Relaxed structures from a DFT study of these cases:
- the reaction Al* + F* + HNMe2(g) → Al(NMe2)* + HF(g) at a top Al atom (originally bonded to 3 F and 3 O) on fluorinated α-Al2O3(0001), with 10.2 F per nm²
- the reaction Al(NMe2)* + 2 F* → Al vacancy + AlF2(NMe2)(g) at a top Al atom (originally bonded to 3 F and 3 O) on fluorinated α-Al2O3(0001), with 10.2 F per nm²
- the reaction Al* + 3 F* → Al vacancy + AlF3(g) at a top Al atom (originally bonded to 3 F and 3 O) on fluorinated α-Al2O3(0001), with 10.2 F per nm²
- the reaction Al* + 3 F* + HNMe2(g) → Al vacancy + AlF2(NMe2)(g) + HF(g) at a top Al atom (originally bonded to 3 F and 3 O) on fluorinated α-Al2O3(0001), with 10.2 F per nm²
- gaseous AlF2(NMe2)
- the reaction Al* + F* + Ga(NMe2)3(g) → Al(NMe2)* + GaF(NMe2)2(g) at a top Al atom (originally bonded to 3 F and 3 O) on fluorinated α-Al2O3(0001), with 10.2 F per nm²
- the reaction Al* + 3 F* + Ga(NMe2)3(g) → Al vacancy + AlF2(NMe2)(g) + GaF(NMe2)2(g) at a top Al atom (originally bonded to 3 F and 3 O) on fluorinated α-Al2O3(0001), with 10.2 F per nm²
- a top Al atom (originally bonded to 3 F and 3 O) carrying 1 NMe2 (the surface has 1 F fewer) on fluorinated α-Al2O3(0001), with 10.2 F per nm²

They can include metastable forms and reference structures, such as a clean host or a free molecule. Learned potentials proposed many of the starting structures, and made any amorphous part.

A slab (Al56C2F27H6NO70), relaxed in r2SCAN+rVV10 with the first 42 atoms held:
162
Lattice="12.5758 0 0 -6.2879 10.891 0 0 0 30" pbc="T T F"
F 8.126 1.446 6.001
F 3.639 3.002 6.001
F -0.848 4.56 6
F 7.23 6.113 6.001
F 2.74 7.672 6
F -1.755 9.225 6
F 6.331 10.783 6
Al 0.031 0.167 7.603
Al 8.114 1.724 7.604
Al 3.624 3.28 7.603
Al -0.867 4.836 7.604
Al 7.217 6.391 7.604
Al 2.726 7.947 7.604
Al -1.766 9.503 7.603
F 8.436 0.029 8.319
F 3.944 1.584 8.319
F -0.547 3.14 8.318
F 7.538 4.697 8.318
F 3.046 6.253 8.318
F -1.445 7.808 8.318
F 6.639 9.364 8.318
O 11.106 0.622 8.385
O 1.325 1.072 8.357
O 6.614 2.178 8.385
O 9.409 2.628 8.357
O 2.123 3.734 8.385
O 4.918 4.184 8.357
O -2.368 5.29 8.385
O 0.427 5.74 8.357
O 5.716 6.846 8.385
O -4.065 7.295 8.357
O 1.225 8.402 8.385
O 4.02 8.852 8.357
O -3.267 9.957 8.384
O -0.472 10.407 8.357
Al 5.508 1.033 9.221
Al 1.017 2.589 9.221
Al 9.102 4.145 9.221
Al 4.61 5.701 9.221
Al 0.118 7.257 9.221
Al -4.372 8.813 9.221
Al 3.712 10.369 9.221
Al 2.663 0.47 9.543
Al 10.746 2.026 9.543
Al 6.255 3.581 9.543
Al 1.764 5.137 9.542
Al -2.728 6.693 9.543
Al 5.357 8.249 9.543
Al 0.866 9.805 9.543
O 4.289 0.11 10.466
O 6.814 0.525 10.486
O 9.61 0.9 10.467
O -0.203 1.666 10.467
O 2.321 2.083 10.487
O 5.119 2.456 10.465
O 7.883 3.223 10.466
O 10.406 3.638 10.487
O 0.627 4.012 10.467
O 3.39 4.779 10.467
O 5.915 5.194 10.487
O 8.711 5.567 10.468
O -1.101 6.333 10.468
O 1.423 6.749 10.488
O 4.22 7.124 10.467
O 6.984 7.888 10.469
O -3.068 8.304 10.488
O -0.271 8.679 10.467
O 2.493 9.445 10.467
O 5.017 9.861 10.488
O -4.763 10.235 10.466
Al 0.015 0.011 11.295
Al 8.098 1.566 11.295
Al 3.608 3.122 11.296
Al -0.884 4.677 11.295
Al 7.201 6.232 11.298
Al 2.709 7.79 11.295
Al -1.782 9.346 11.296
Al 5.376 1.031 11.822
Al 0.886 2.587 11.821
Al 8.965 4.142 11.823
Al 4.478 5.698 11.82
Al -0.014 7.255 11.821
Al -4.505 8.808 11.82
Al 3.579 10.365 11.82
O 8.358 0.139 12.65
O 11.153 0.514 12.628
O 1.102 0.93 12.649
O 3.861 1.698 12.641
O 6.666 2.071 12.621
O 9.188 2.486 12.649
O 2.17 3.627 12.631
O 4.694 4.046 12.645
O -2.323 5.183 12.63
O 5.763 6.738 12.63
O 1.272 8.295 12.629
O -3.221 9.849 12.626
O -0.695 10.264 12.647
O -0.626 3.252 12.652
O 7.455 4.804 12.657
O 0.204 5.597 12.651
O 2.967 6.364 12.652
O 8.288 7.152 12.652
O -1.525 7.919 12.652
O 3.798 8.709 12.65
O 6.56 9.474 12.652
Al 2.734 0.574 13.576
Al 10.811 2.126 13.577
Al 6.31 3.672 13.592
Al 1.832 5.237 13.578
Al -2.661 6.796 13.579
Al 5.424 8.349 13.579
Al 0.931 9.909 13.581
Al 12.459 0.006 13.888
Al 7.962 1.562 13.888
Al 3.485 3.115 13.893
Al -1.015 4.675 13.889
Al 7.068 6.226 13.891
Al 2.577 7.785 13.889
Al -1.915 9.347 13.891
O 6.863 0.423 14.729
O 2.367 1.979 14.733
O 10.455 3.533 14.734
O 5.96 5.09 14.74
O 1.468 6.644 14.734
O -3.022 8.201 14.735
O 5.063 9.756 14.736
F 9.535 1.014 14.803
O -0.426 1.521 14.761
F 5.054 2.574 14.766
O 7.664 3.077 14.763
F 0.547 4.125 14.811
O 3.169 4.633 14.764
F 8.634 5.678 14.815
O -1.323 6.19 14.762
F 4.142 7.236 14.807
O 6.763 7.744 14.763
F -0.349 8.792 14.804
O 2.272 9.299 14.763
F -4.844 10.349 14.806
O -2.226 10.864 14.752
Al 0.866 2.43 15.51
Al 8.955 3.982 15.514
Al 4.459 5.543 15.515
Al -0.031 7.101 15.514
Al -4.523 8.658 15.512
Al 3.561 10.211 15.511
Al 5.368 0.826 15.577
F 0.855 2.671 17.122
F 8.94 4.211 17.127
F 4.446 5.813 17.122
F -0.045 7.352 17.123
F -4.538 8.941 17.117
F 3.535 10.487 17.118
N 5.357 0.98 17.314
H 3.28 0.659 17.502
H 7.441 1.271 17.488
C 4.146 0.918 18.118
C 6.539 1.276 18.108
H 3.933 1.876 18.608
H 6.47 2.259 18.589
H 4.231 0.152 18.898
H 6.683 0.525 18.893

A slab (Al56C2F27H6NO70), relaxed in r2SCAN+rVV10 with the first 42 atoms held:
162
Lattice="12.5758 0 0 -6.2879 10.891 0 0 0 30" pbc="T T F"
F 8.126 1.446 6.001
F 3.639 3.002 6.001
F -0.848 4.56 6
F 7.23 6.113 6.001
F 2.74 7.672 6
F -1.755 9.225 6
F 6.331 10.783 6
Al 0.031 0.167 7.603
Al 8.114 1.724 7.604
Al 3.624 3.28 7.603
Al -0.867 4.836 7.604
Al 7.217 6.391 7.604
Al 2.726 7.947 7.604
Al -1.766 9.503 7.603
F 8.436 0.029 8.319
F 3.944 1.584 8.319
F -0.547 3.14 8.318
F 7.538 4.697 8.318
F 3.046 6.253 8.318
F -1.445 7.808 8.318
F 6.639 9.364 8.318
O 11.106 0.622 8.385
O 1.325 1.072 8.357
O 6.614 2.178 8.385
O 9.409 2.628 8.357
O 2.123 3.734 8.385
O 4.918 4.184 8.357
O -2.368 5.29 8.385
O 0.427 5.74 8.357
O 5.716 6.846 8.385
O -4.065 7.295 8.357
O 1.225 8.402 8.385
O 4.02 8.852 8.357
O -3.267 9.957 8.384
O -0.472 10.407 8.357
Al 5.508 1.033 9.221
Al 1.017 2.589 9.221
Al 9.102 4.145 9.221
Al 4.61 5.701 9.221
Al 0.118 7.257 9.221
Al -4.372 8.813 9.221
Al 3.712 10.369 9.221
Al 2.662 0.47 9.542
Al 10.747 2.026 9.543
Al 6.256 3.581 9.543
Al 1.764 5.137 9.543
Al -2.727 6.693 9.544
Al 5.357 8.25 9.544
Al 0.866 9.805 9.543
O 4.289 0.11 10.466
O 6.814 0.525 10.486
O 9.611 0.9 10.467
O -0.203 1.666 10.469
O 2.32 2.082 10.487
O 5.119 2.456 10.465
O 7.883 3.223 10.466
O 10.407 3.638 10.488
O 0.627 4.012 10.467
O 3.39 4.779 10.467
O 5.915 5.195 10.487
O 8.712 5.567 10.468
O -1.101 6.333 10.468
O 1.423 6.749 10.488
O 4.22 7.124 10.468
O 6.983 7.889 10.469
O -3.068 8.304 10.487
O -0.271 8.678 10.466
O 2.493 9.444 10.467
O 5.017 9.861 10.489
O -4.763 10.235 10.467
Al 0.015 0.011 11.297
Al 8.098 1.566 11.295
Al 3.608 3.122 11.295
Al -0.884 4.677 11.296
Al 7.201 6.232 11.298
Al 2.709 7.79 11.296
Al -1.782 9.346 11.295
Al 5.376 1.031 11.822
Al 0.886 2.586 11.821
Al 8.965 4.142 11.822
Al 4.478 5.698 11.82
Al -0.014 7.254 11.82
Al -4.506 8.809 11.82
Al 3.58 10.366 11.82
O 8.358 0.139 12.649
O 11.153 0.514 12.631
O 3.862 1.698 12.639
O 6.666 2.072 12.62
O 9.188 2.487 12.65
O 2.17 3.627 12.63
O 4.694 4.046 12.645
O -2.323 5.182 12.63
O 5.762 6.739 12.632
O 1.272 8.294 12.629
O -3.221 9.848 12.625
O -0.694 10.264 12.646
O 1.102 0.929 12.65
O -0.626 3.251 12.654
O 7.454 4.805 12.656
O 0.203 5.597 12.651
O 2.967 6.364 12.652
O 8.288 7.152 12.651
O -1.524 7.919 12.65
O 3.798 8.709 12.652
O 6.559 9.474 12.655
Al 2.734 0.573 13.574
Al 10.811 2.127 13.58
Al 6.311 3.673 13.59
Al 1.832 5.236 13.578
Al -2.66 6.796 13.577
Al 5.423 8.35 13.582
Al 0.93 9.909 13.58
Al 12.459 0.007 13.892
Al 7.962 1.563 13.887
Al 3.486 3.114 13.891
Al -1.016 4.674 13.891
Al 7.068 6.227 13.891
Al 2.576 7.785 13.89
Al -1.914 9.347 13.889
O 6.863 0.424 14.727
O 2.369 1.977 14.729
O 10.452 3.534 14.738
O 5.96 5.09 14.739
O 1.468 6.643 14.734
O -3.02 8.2 14.731
O 5.06 9.758 14.74
O -2.226 10.863 14.75
F 9.535 1.016 14.801
O -0.424 1.523 14.765
F 5.053 2.573 14.766
O 7.662 3.077 14.762
F 0.547 4.123 14.814
O 3.168 4.631 14.761
F 8.633 5.681 14.812
O -1.323 6.189 14.763
F 4.141 7.234 14.812
O 6.764 7.745 14.766
F -0.348 8.792 14.803
O 2.269 9.298 14.763
F -4.845 10.347 14.812
Al 0.873 2.429 15.511
Al 8.949 3.987 15.513
Al 4.458 5.537 15.516
Al -0.032 7.101 15.513
Al -4.516 8.655 15.513
Al 3.555 10.214 15.511
Al 5.367 0.826 15.575
F 0.888 2.667 17.124
F 8.916 4.23 17.124
F 4.44 5.784 17.127
F -0.05 7.355 17.122
F -4.505 8.924 17.121
F 3.508 10.5 17.116
N 5.352 0.97 17.312
H 3.273 0.651 17.492
H 7.433 1.277 17.494
C 4.142 0.875 18.116
C 6.533 1.247 18.115
H 3.936 1.812 18.649
H 6.454 2.21 18.634
H 4.225 0.074 18.86
H 6.687 0.468 18.87

A slab (Al56C2F27H6NO70), relaxed in r2SCAN+rVV10 with the first 42 atoms held:
162
Lattice="12.5758 0 0 -6.2879 10.891 0 0 0 30" pbc="T T F"
F 8.126 1.446 6.001
F 3.639 3.002 6.001
F -0.848 4.56 6
F 7.23 6.113 6.001
F 2.74 7.672 6
F -1.755 9.225 6
F 6.331 10.783 6
Al 0.031 0.167 7.603
Al 8.114 1.724 7.604
Al 3.624 3.28 7.603
Al -0.867 4.836 7.604
Al 7.217 6.391 7.604
Al 2.726 7.947 7.604
Al -1.766 9.503 7.603
F 8.436 0.029 8.319
F 3.944 1.584 8.319
F -0.547 3.14 8.318
F 7.538 4.697 8.318
F 3.046 6.253 8.318
F -1.445 7.808 8.318
F 6.639 9.364 8.318
O 11.106 0.622 8.385
O 1.325 1.072 8.357
O 6.614 2.178 8.385
O 9.409 2.628 8.357
O 2.123 3.734 8.385
O 4.918 4.184 8.357
O -2.368 5.29 8.385
O 0.427 5.74 8.357
O 5.716 6.846 8.385
O -4.065 7.295 8.357
O 1.225 8.402 8.385
O 4.02 8.852 8.357
O -3.267 9.957 8.384
O -0.472 10.407 8.357
Al 5.508 1.033 9.221
Al 1.017 2.589 9.221
Al 9.102 4.145 9.221
Al 4.61 5.701 9.221
Al 0.118 7.257 9.221
Al -4.372 8.813 9.221
Al 3.712 10.369 9.221
Al 2.663 0.47 9.542
Al 10.747 2.026 9.542
Al 6.256 3.581 9.543
Al 1.764 5.137 9.542
Al -2.727 6.693 9.543
Al 5.357 8.249 9.543
Al 0.866 9.805 9.543
O 4.289 0.109 10.466
O 6.814 0.525 10.486
O 9.61 0.9 10.467
O -0.203 1.666 10.468
O 2.32 2.083 10.487
O 5.119 2.456 10.465
O 7.883 3.223 10.467
O 10.407 3.638 10.488
O 0.627 4.012 10.467
O 3.39 4.779 10.466
O 5.915 5.194 10.487
O 8.712 5.568 10.468
O -1.101 6.333 10.468
O 1.423 6.749 10.489
O 4.22 7.124 10.468
O 6.984 7.889 10.469
O -3.068 8.304 10.488
O -0.271 8.678 10.467
O 2.493 9.445 10.468
O 5.017 9.861 10.489
O -4.763 10.235 10.467
Al 0.015 0.011 11.295
Al 8.098 1.566 11.295
Al 3.608 3.122 11.295
Al -0.884 4.677 11.295
Al 7.201 6.232 11.297
Al 2.709 7.79 11.296
Al -1.782 9.346 11.295
Al 5.376 1.031 11.822
Al 0.886 2.587 11.82
Al 8.965 4.142 11.822
Al 4.478 5.698 11.82
Al -0.013 7.255 11.821
Al -4.505 8.809 11.82
Al 3.579 10.365 11.82
O 11.153 0.514 12.629
O 1.102 0.929 12.649
O 3.861 1.697 12.64
O 6.666 2.071 12.62
O 9.188 2.486 12.649
O 2.17 3.627 12.63
O 4.693 4.046 12.643
O -2.323 5.182 12.63
O 5.762 6.739 12.631
O 1.272 8.295 12.63
O -3.22 9.848 12.626
O -0.695 10.264 12.647
O 8.358 0.138 12.65
O -0.626 3.251 12.653
O 7.455 4.805 12.656
O 0.204 5.597 12.651
O 2.967 6.364 12.653
O 8.288 7.152 12.652
O -1.524 7.919 12.652
O 3.798 8.709 12.652
O 6.56 9.474 12.653
Al 2.734 0.573 13.575
Al 10.811 2.126 13.578
Al 6.31 3.673 13.589
Al 1.832 5.236 13.578
Al -2.66 6.796 13.578
Al 5.423 8.349 13.58
Al 0.93 9.91 13.582
Al 12.459 0.007 13.889
Al 7.962 1.563 13.887
Al 3.485 3.115 13.89
Al -1.015 4.675 13.889
Al 7.068 6.226 13.891
Al 2.577 7.785 13.89
Al -1.914 9.347 13.89
O 6.861 0.424 14.73
O 2.368 1.978 14.731
O 10.454 3.534 14.736
O 5.961 5.09 14.738
O 1.469 6.643 14.734
O -3.021 8.201 14.734
O 5.062 9.757 14.737
F 9.535 1.016 14.802
O -0.425 1.522 14.763
F 5.056 2.576 14.759
O 7.663 3.077 14.761
F 0.547 4.124 14.813
O 3.167 4.631 14.762
F 8.634 5.679 14.814
O -1.323 6.19 14.763
F 4.141 7.233 14.814
O 6.763 7.744 14.765
F -0.349 8.792 14.805
O 2.271 9.299 14.765
F -4.844 10.349 14.808
O -2.226 10.863 14.753
Al 0.87 2.429 15.51
Al 8.952 3.984 15.512
Al 4.459 5.535 15.516
Al -0.031 7.1 15.514
Al -4.521 8.657 15.511
Al 3.56 10.214 15.511
Al 5.365 0.832 15.575
F 0.873 2.667 17.123
F 8.924 4.218 17.126
F 4.447 5.771 17.129
F -0.046 7.352 17.123
F -4.527 8.939 17.117
F 3.531 10.496 17.116
N 5.342 1.016 17.309
H 3.288 0.579 17.51
H 7.408 1.418 17.469
C 4.141 0.888 18.12
C 6.513 1.372 18.095
H 3.878 1.834 18.607
H 6.395 2.35 18.579
H 4.274 0.131 18.902
H 6.704 0.628 18.878

A slab (Al56C2F27H6NO70), relaxed in r2SCAN+rVV10 with the first 42 atoms held:
162
Lattice="12.5758 0 0 -6.2879 10.891 0 0 0 30" pbc="T T F"
F 8.126 1.446 6.001
F 3.639 3.002 6.001
F -0.848 4.56 6
F 7.23 6.113 6.001
F 2.74 7.672 6
F -1.755 9.225 6
F 6.331 10.783 6
Al 0.031 0.167 7.603
Al 8.114 1.724 7.604
Al 3.624 3.28 7.603
Al -0.867 4.836 7.604
Al 7.217 6.391 7.604
Al 2.726 7.947 7.604
Al -1.766 9.503 7.603
F 8.436 0.029 8.319
F 3.944 1.584 8.319
F -0.547 3.14 8.318
F 7.538 4.697 8.318
F 3.046 6.253 8.318
F -1.445 7.808 8.318
F 6.639 9.364 8.318
O 11.106 0.622 8.385
O 1.325 1.072 8.357
O 6.614 2.178 8.385
O 9.409 2.628 8.357
O 2.123 3.734 8.385
O 4.918 4.184 8.357
O -2.368 5.29 8.385
O 0.427 5.74 8.357
O 5.716 6.846 8.385
O -4.065 7.295 8.357
O 1.225 8.402 8.385
O 4.02 8.852 8.357
O -3.267 9.957 8.384
O -0.472 10.407 8.357
Al 5.508 1.033 9.221
Al 1.017 2.589 9.221
Al 9.102 4.145 9.221
Al 4.61 5.701 9.221
Al 0.118 7.257 9.221
Al -4.372 8.813 9.221
Al 3.712 10.369 9.221
Al 2.668 0.476 9.544
Al 10.751 2.03 9.537
Al 6.246 3.581 9.547
Al 1.767 5.134 9.546
Al -2.727 6.692 9.54
Al 5.358 8.247 9.542
Al 0.869 9.807 9.538
O 4.297 0.105 10.47
O 6.816 0.518 10.483
O 9.613 0.904 10.467
O -0.205 1.67 10.459
O 2.323 2.083 10.489
O 5.119 2.451 10.475
O 7.875 3.233 10.456
O 10.409 3.65 10.487
O 0.628 4.012 10.474
O 3.386 4.781 10.464
O 5.919 5.195 10.479
O 8.712 5.573 10.48
O -1.109 6.335 10.47
O 1.421 6.753 10.486
O 4.222 7.124 10.467
O 6.992 7.885 10.471
O -3.065 8.301 10.489
O -0.267 8.684 10.47
O 2.498 9.441 10.464
O 5.021 9.862 10.484
O -4.753 10.236 10.466
Al 0.026 0.018 11.283
Al 8.082 1.576 11.278
Al 3.603 3.124 11.333
Al -0.88 4.68 11.301
Al 7.184 6.227 11.305
Al 2.715 7.778 11.3
Al -1.779 9.349 11.284
Al 5.371 1.045 11.848
Al 0.901 2.602 11.835
Al 8.948 4.176 11.81
Al 4.46 5.691 11.827
Al 0.004 7.246 11.809
Al -4.49 8.798 11.818
Al 3.59 10.354 11.798
O 8.378 0.138 12.634
O 11.182 0.5 12.615
O 1.071 0.952 12.647
O 6.689 2.041 12.637
O 9.18 2.528 12.594
O 2.189 3.61 12.649
O 4.695 4.057 12.62
O 0.195 5.605 12.626
O 5.769 6.734 12.619
O -1.498 7.923 12.646
O 1.284 8.298 12.624
O 3.801 8.707 12.642
O 6.573 9.465 12.625
O -3.194 9.845 12.615
O 3.857 1.668 12.657
O -0.632 3.222 12.665
O 7.455 4.806 12.689
O -2.33 5.153 12.694
O 2.956 6.361 12.665
O 8.314 7.136 12.668
O -0.677 10.282 12.697
Al 10.745 2.081 13.445
Al 0.964 9.886 13.529
Al 2.677 0.548 13.558
Al 6.247 3.652 13.635
Al -2.623 6.809 13.574
Al 5.438 8.332 13.558
Al 1.814 5.202 13.656
Al 8.042 1.584 13.872
Al -0.924 4.663 13.912
Al 7.073 6.235 13.898
Al 2.601 7.788 13.897
Al -1.875 9.334 13.875
Al 6.209 10.842 13.887
Al 3.507 3.096 13.96
F 6.987 0.392 14.695
F 5.078 2.725 14.717
O 7.64 3.078 14.745
F 0.593 4.278 14.737
O 1.479 6.696 14.75
O 6.791 7.773 14.728
O -3.003 8.225 14.723
O 5.059 9.72 14.699
F -2.247 10.805 14.726
O 9.624 1.173 14.75
O 2.447 1.933 14.764
O 10.55 3.47 14.796
O 3.19 4.654 14.777
O 5.984 5.132 14.766
O -1.326 6.191 14.775
F 4.155 7.245 14.81
F -0.33 8.834 14.811
O 2.285 9.333 14.77
O -4.831 10.512 14.866
O -0.417 1.398 15.002
F 8.635 5.618 15.006
Al 8.95 3.93 15.412
Al -4.53 8.792 15.445
Al 3.582 10.359 15.357
Al 4.471 5.55 15.522
Al -0.029 7.112 15.512
Al 1.235 1.287 15.799
Al 10.794 1.974 16.194
F 9.327 3.114 16.883
N 10.231 0.251 17.047
F 4.457 5.849 17.133
F -0.058 7.401 17.122
F -4.557 8.784 17.09
H 8.177 0.823 17.218
F -0.677 2.708 17.21
H 5.873 10.281 17.343
F 1.488 1.061 17.396
C 8.977 0.412 17.838
C 4.974 10.512 17.911
H 2.363 10.335 18.227
H 4.595 9.58 18.337
H 11.542 0.296 18.721
H 9.137 1.088 18.681

A slab (Al56C2F27H6NO70), relaxed in r2SCAN+rVV10 with the first 42 atoms held:
162
Lattice="12.5758 0 0 -6.2879 10.891 0 0 0 30" pbc="T T F"
F 8.126 1.446 6.001
F 3.639 3.002 6.001
F -0.848 4.56 6
F 7.23 6.113 6.001
F 2.74 7.672 6
F -1.755 9.225 6
F 6.331 10.783 6
Al 0.031 0.167 7.603
Al 8.114 1.724 7.604
Al 3.624 3.28 7.603
Al -0.867 4.836 7.604
Al 7.217 6.391 7.604
Al 2.726 7.947 7.604
Al -1.766 9.503 7.603
F 8.436 0.029 8.319
F 3.944 1.584 8.319
F -0.547 3.14 8.318
F 7.538 4.697 8.318
F 3.046 6.253 8.318
F -1.445 7.808 8.318
F 6.639 9.364 8.318
O 11.106 0.622 8.385
O 1.325 1.072 8.357
O 6.614 2.178 8.385
O 9.409 2.628 8.357
O 2.123 3.734 8.385
O 4.918 4.184 8.357
O -2.368 5.29 8.385
O 0.427 5.74 8.357
O 5.716 6.846 8.385
O -4.065 7.295 8.357
O 1.225 8.402 8.385
O 4.02 8.852 8.357
O -3.267 9.957 8.384
O -0.472 10.407 8.357
Al 5.508 1.033 9.221
Al 1.017 2.589 9.221
Al 9.102 4.145 9.221
Al 4.61 5.701 9.221
Al 0.118 7.257 9.221
Al -4.372 8.813 9.221
Al 3.712 10.369 9.221
Al 2.668 0.476 9.544
Al 10.75 2.03 9.533
Al 1.77 5.135 9.545
Al -2.728 6.693 9.54
Al 5.36 8.246 9.539
Al 0.868 9.808 9.539
Al 6.245 3.58 9.551
O 4.297 0.108 10.475
O 6.816 0.518 10.487
O 9.609 0.903 10.463
O -0.206 1.672 10.452
O 2.325 2.086 10.491
O 5.117 2.451 10.485
O 7.875 3.231 10.461
O 10.409 3.649 10.483
O 0.631 4.015 10.469
O 3.386 4.781 10.467
O 5.919 5.193 10.48
O 8.712 5.571 10.479
O -1.108 6.338 10.467
O 1.422 6.757 10.489
O 4.223 7.123 10.469
O 6.993 7.882 10.468
O -3.063 8.302 10.491
O -0.266 8.688 10.476
O 2.496 9.438 10.468
O 5.019 9.857 10.475
O -4.753 10.234 10.46
Al 0.025 0.016 11.266
Al 8.082 1.575 11.277
Al 3.601 3.127 11.346
Al -0.877 4.681 11.288
Al 7.186 6.226 11.306
Al 2.718 7.774 11.302
Al -1.783 9.352 11.29
Al 0.908 2.599 11.829
Al 8.951 4.175 11.814
Al 4.463 5.687 11.828
Al 0.003 7.256 11.811
Al -4.485 8.798 11.817
Al 3.586 10.348 11.788
Al 5.359 1.05 11.862
O 8.384 0.14 12.643
O 11.177 0.483 12.585
O 1.072 0.946 12.626
O 6.689 2.044 12.648
O 9.192 2.525 12.601
O -0.625 3.234 12.642
O 4.695 4.057 12.627
O 0.2 5.615 12.623
O 5.77 6.727 12.619
O 1.285 8.308 12.64
O 3.8 8.705 12.648
O 6.569 9.454 12.607
O -3.196 9.849 12.619
O 3.842 1.668 12.686
O 2.186 3.615 12.652
O 7.457 4.801 12.692
O -2.326 5.159 12.686
O 2.957 6.365 12.669
O 8.314 7.134 12.664
O -1.496 7.93 12.652
O -0.677 10.29 12.712
Al 10.784 2.066 13.418
Al 0.962 9.897 13.535
Al 2.643 0.55 13.608
Al 6.246 3.653 13.646
Al -2.63 6.816 13.577
Al 5.447 8.323 13.55
Al 1.817 5.21 13.654
Al 8.049 1.598 13.872
Al -0.922 4.678 13.886
Al 7.084 6.232 13.903
Al 2.607 7.795 13.905
Al -1.886 9.345 13.88
Al 6.228 10.825 13.855
Al 3.484 3.086 13.982
F 6.998 0.4 14.705
F 5.067 2.731 14.733
F 0.585 4.292 14.737
O 6.792 7.773 14.721
O -3.006 8.232 14.723
O 5.068 9.714 14.688
F -2.259 10.816 14.739
O 9.618 1.184 14.767
O -0.459 1.408 14.849
O 2.382 1.957 14.794
O 7.654 3.08 14.765
O -2 3.483 14.791
O 3.184 4.659 14.781
O 5.989 5.131 14.772
O -1.329 6.193 14.769
O 1.479 6.707 14.754
F 4.154 7.241 14.824
F -0.332 8.839 14.835
O 2.302 9.347 14.797
O -4.85 10.51 14.851
F 8.644 5.617 14.988
Al 3.612 10.382 15.311
Al 8.966 3.928 15.455
Al 4.474 5.545 15.522
Al -0.036 7.117 15.501
Al -4.538 8.806 15.454
Al 1.131 1.388 15.872
Al 10.848 2.037 16.095
F 10.45 0.305 16.818
F -0.242 2.447 16.939
N 9.503 3.139 17.087
F 4.474 5.791 17.143
F -0.093 7.288 17.131
F -4.526 8.662 17.092
H 7.921 1.73 17.197
F 1.645 0.809 17.325
H -1.637 4.689 17.429
C 8.469 2.404 17.855
C 10.201 4.109 17.987
H 7.755 3.098 18.304
H 9.479 4.797 18.432
H 8.935 1.823 18.653
H -1.852 3.581 18.786
